Relaxed structures: I-42d AgInSe2(110) on Pnma LaYO3(001)

2 cells of AgInSe2(110) on 2 of LaYO3(001), with [1-10] along [010]; the film is strained by +3.1% and −2.1% in the plane and −1.1% along its normal. The learned potential PET-MAD placed the film on the substrate, for up to three pairs of terminations. DFT then relaxed up to 6 Å on each side of the interface, with the rest of the substrate held and the rest of the film rigid, and the same atoms of each slab alone.

The interface (22 Ag, 22 In, 28 La, 84 O, 44 Se and 28 Y atoms), relaxed in r2SCAN+rVV10:
228
Lattice="0 8.4871 0 -12.1492 0 0 0 0 56" pbc="T T F"
O -9.889 0.183 6.614
O -3.814 0.183 6.614
O -9.886 4.059 6.617
O -3.811 4.059 6.617
O -11.598 6.366 7.026
O -5.524 6.366 7.026
La -9.209 6.367 7.141
La -3.135 6.367 7.141
La -8.892 2.121 7.321
La -2.817 2.121 7.321
Y -11.924 4.265 7.476
Y -5.849 4.265 7.476
Y -11.925 8.466 7.476
Y -5.851 8.466 7.476
O -6.495 2.121 7.618
O -0.42 2.121 7.618
O -7.84 4.893 8.514
O -1.766 4.893 8.514
O -7.844 7.842 8.507
O -1.77 7.842 8.507
O -11.135 4.527 9.434
O -5.06 4.527 9.434
O -11.139 8.207 9.434
O -5.064 8.207 9.434
O -9.428 2.122 9.56
O -3.353 2.122 9.56
La -6.401 6.364 10.195
La -0.327 6.364 10.195
Y -9.078 4.263 10.291
Y -3.003 4.263 10.291
Y -9.079 8.466 10.292
Y -3.004 8.466 10.292
La -11.786 2.122 10.47
La -5.711 2.122 10.47
O -8.758 6.366 11.076
O -2.684 6.366 11.076
O -7.253 0.587 11.449
O -1.178 0.587 11.449
O -7.253 3.657 11.449
O -1.178 3.657 11.449
O -10.29 0.587 12.131
O -4.215 0.587 12.131
O -10.29 3.657 12.131
O -4.215 3.657 12.131
O -11.785 6.365 12.493
O -5.711 6.365 12.493
La -8.81 2.122 13.164
La -2.735 2.122 13.164
Y -6.075 0 13.257
Y 0 0 13.257
Y -6.075 4.244 13.257
Y 0 4.244 13.257
La -9.414 6.365 13.35
La -3.339 6.365 13.35
O -6.438 2.122 14.02
O -0.364 2.122 14.02
O -7.934 4.83 14.383
O -1.859 4.83 14.383
O -7.934 7.901 14.383
O -1.859 7.901 14.383
O -10.971 4.83 15.064
O -4.896 4.83 15.064
O -10.971 7.901 15.064
O -4.896 7.901 15.064
O -9.476 2.122 15.427
O -3.401 2.122 15.427
La -6.377 6.365 16.097
La -0.302 6.365 16.097
Y -9.112 0 16.191
Y -3.037 0 16.191
Y -9.112 4.244 16.191
Y -3.037 4.244 16.191
La -11.847 2.122 16.284
La -5.772 2.122 16.284
O -8.748 6.365 16.954
O -2.674 6.365 16.954
O -7.253 0.587 17.317
O -1.178 0.587 17.317
O -7.253 3.657 17.317
O -1.178 3.657 17.317
O -10.29 0.587 17.998
O -4.215 0.587 17.998
O -10.29 3.657 17.998
O -4.215 3.657 17.998
O -11.785 6.365 18.361
O -5.711 6.365 18.361
La -8.81 2.122 19.031
La -2.735 2.122 19.031
Y -6.075 0 19.124
Y 0 0 19.124
Y -6.075 4.244 19.124
Y 0 4.244 19.124
La -9.414 6.365 19.218
La -3.339 6.365 19.218
O -6.438 2.122 19.888
O -0.364 2.122 19.888
O -7.934 4.83 20.251
O -1.859 4.83 20.251
O -7.934 7.901 20.251
O -1.859 7.901 20.251
O -10.901 4.828 20.901
O -4.861 4.808 20.928
O -10.883 7.879 20.888
O -4.844 7.887 20.897
O -9.432 2.134 21.319
O -3.378 2.115 21.335
La -6.407 6.367 21.918
La -0.291 6.368 21.935
Y -9.111 0.016 22.129
Y -3.017 0.014 22.06
La -5.74 2.131 22.068
La -11.799 2.167 22.128
Y -9.099 4.242 22.112
Y -3.018 4.217 22.1
O -2.748 6.364 22.823
O -0.983 0.32 22.874
O -7.007 0.363 22.899
O -0.952 4.015 22.893
O -8.744 6.367 22.882
O -7.039 3.847 22.951
O -10.389 0.832 23.839
O -4.121 3.585 24.024
O -10.305 3.688 23.985
O -4.132 0.409 24.075
O -11.722 6.416 24.313
O -5.788 6.34 24.407
Y -0.11 0.066 24.801
Y -6.215 4.221 24.892
Y -0.174 4.281 24.855
Y -6.342 8.444 24.879
La -3.397 6.47 24.982
La -9.356 6.266 25.184
O -0.834 2.178 25.262
La -3.086 1.95 25.441
La -9.164 2.164 25.401
O -6.605 2.076 25.612
O -8.317 8.263 25.607
O -8.149 4.412 25.83
O -1.968 8.049 26.011
O -1.787 5.168 26.088
In -1.006 6.625 27.359
Se -10.989 8.103 27.418
Se -4.556 4.144 27.456
Se -4.86 0.033 27.644
Ag -12.054 1.967 27.639
Se -11.128 4.394 27.594
In -6.28 2.261 27.679
Ag -6.034 6.148 28.035
Se -8.126 2.1 29.445
In -9.491 4.326 29.535
Se -1.838 2.124 29.579
Ag -9.742 8.471 29.646
Se -7.988 6.447 29.672
In -3.373 0.039 29.824
Se -1.961 6.398 29.76
Ag -3.418 4.227 29.862
Ag -6.687 2.173 31.642
Se -10.941 4.243 31.723
Se -5.026 0.111 31.815
In -0.414 2.216 31.766
Ag -0.32 6.347 31.831
In -6.476 6.435 31.803
Se -11.072 0.079 31.857
Se -5.053 4.263 31.873
In -9.52 0.064 33.93
Ag -3.449 0.061 33.927
Se -1.913 2.204 33.911
Ag -9.524 4.305 33.927
In -3.446 4.308 33.93
Se -7.988 6.447 33.911
Se -7.988 2.167 33.951
Se -1.913 6.411 33.951
Se -11.027 0.046 36.054
Se -4.948 0.082 36.092
In -6.483 2.184 36.075
Ag -0.413 2.188 36.074
Se -11.023 4.325 36.092
Se -4.952 4.29 36.054
Ag -6.488 6.431 36.074
In -0.408 6.427 36.075
Ag -9.524 0.061 38.215
In -3.446 0.064 38.218
Se -7.988 2.204 38.199
Se -1.913 2.167 38.239
In -9.52 4.308 38.218
Ag -3.449 4.305 38.215
Se -7.988 6.411 38.239
Se -1.913 6.447 38.199
Se -4.952 0.046 40.342
Se -11.027 4.29 40.342
Se -11.023 0.082 40.38
Ag -6.488 2.188 40.362
In -0.408 2.184 40.362
Se -4.948 4.325 40.38
In -6.483 6.427 40.362
Ag -0.413 6.431 40.362
In -9.52 0.064 42.506
Ag -3.449 0.061 42.502
Se -7.988 2.167 42.526
Se -1.913 2.204 42.487
Ag -9.524 4.305 42.502
In -3.446 4.308 42.506
Se -7.988 6.447 42.487
Se -1.913 6.411 42.526
Se -11.051 0.042 44.641
Se -4.976 4.285 44.641
Se -4.921 0.1 44.665
In -6.501 2.159 44.652
Ag -0.414 2.212 44.664
Se -10.995 4.343 44.665
In -0.426 6.402 44.652
Ag -6.489 6.456 44.664
Se -8.124 2.152 46.691
Se -2.05 6.396 46.691
In -3.353 0.166 46.767
Se -1.986 2.372 46.794
In -9.428 4.409 46.767
Se -8.06 6.615 46.794
Ag -9.958 0.124 47.054
Ag -3.884 4.368 47.054
Ag -6.056 2.397 48.23
Ag -12.13 6.64 48.23
In -12.041 2.114 48.272
In -5.966 6.357 48.272
Se -4.845 0.102 48.873
Se -10.92 4.345 48.873
Se -11.039 0.14 49.417
Se -4.965 4.384 49.417

The strained slab of I-42d AgInSe2(110) alone (22 Ag, 22 In and 44 Se atoms), relaxed in r2SCAN+rVV10:
88
Lattice="0 8.4871 0 -12.1492 0 0 0 0 35.84" pbc="T T F"
Se -5.032 4.239 6.725
Se -11.107 8.482 6.726
Se -4.937 0.035 7.257
Se -11.011 4.278 7.257
In -6.064 2.269 7.844
In -12.138 6.512 7.843
Ag -0.028 1.982 7.903
Ag -6.103 6.225 7.903
Ag -10.011 0.029 9.066
Ag -3.936 4.272 9.066
Se -8.137 2.027 9.351
Se -2.096 2.238 9.439
In -9.508 4.241 9.361
Se -2.062 6.27 9.351
Se -8.17 6.482 9.439
In -3.433 8.484 9.361
Se -4.994 0.041 11.473
Se -11.104 0.096 11.491
Ag -6.549 2.176 11.472
In -0.486 2.216 11.491
Se -11.068 4.284 11.473
Se -5.03 4.339 11.491
Ag -0.475 6.42 11.472
In -6.561 6.459 11.491
Ag -3.515 0.048 13.631
In -9.586 0.05 13.634
Se -1.979 2.19 13.615
Ag -9.589 4.291 13.631
In -3.511 4.294 13.634
Se -8.053 6.433 13.615
Se -8.053 2.154 13.655
Se -1.979 6.397 13.655
Se -11.092 0.033 15.758
Se -5.014 0.068 15.797
In -6.548 2.17 15.779
Ag -0.479 2.174 15.778
Se -11.088 4.312 15.797
Se -5.018 4.276 15.758
Ag -6.553 6.417 15.778
In -0.473 6.414 15.779
Ag -9.589 0.048 17.919
In -3.511 0.05 17.922
Se -8.053 2.19 17.903
Se -1.979 2.154 17.943
In -9.586 4.294 17.922
Ag -3.515 4.291 17.919
Se -8.053 6.397 17.943
Se -1.979 6.433 17.903
Se -5.018 0.033 20.046
Se -11.092 4.276 20.046
Se -11.088 0.068 20.084
Ag -6.553 2.174 20.066
In -0.473 2.17 20.067
Se -5.014 4.312 20.084
In -6.548 6.414 20.067
Ag -0.479 6.417 20.066
Ag -3.515 0.048 22.207
In -9.586 0.05 22.21
Se -8.053 2.154 22.231
Se -1.979 2.19 22.191
Ag -9.589 4.291 22.207
In -3.511 4.294 22.21
Se -8.053 6.433 22.191
Se -1.979 6.397 22.231
Se -11.116 0.028 24.345
Se -5.042 4.271 24.345
Se -4.986 0.086 24.369
In -6.566 2.145 24.356
Ag -0.479 2.198 24.368
Se -11.061 4.33 24.369
Ag -6.554 6.442 24.368
In -0.491 6.389 24.356
Se -8.189 2.138 26.396
Se -2.115 6.382 26.396
In -3.418 0.152 26.472
Se -2.051 2.358 26.498
In -9.493 4.395 26.472
Se -8.126 6.602 26.498
Ag -10.024 0.111 26.758
Ag -3.949 4.354 26.758
Ag -6.121 2.383 27.934
Ag -0.047 6.626 27.934
In -12.106 2.1 27.976
In -6.032 6.344 27.976
Se -4.911 0.088 28.578
Se -10.985 4.332 28.578
Se -11.105 0.127 29.121
Se -5.03 4.37 29.121
